Relaxed crystal structures

V3Mo5 (P4/mmm), relaxed in r2SCAN:
{"group": "P4/mmm", "cell": {"a": 3.082, "c": 12.319}, "sites": [["V", "1a", 0, 0, 0], ["V", "2h", 0.5, 0.5, 0.377], ["Mo", "1b", 0, 0, 0.5], ["Mo", "2g", 0, 0, 0.2517], ["Mo", "2h", 0.5, 0.5, 0.1245]]}
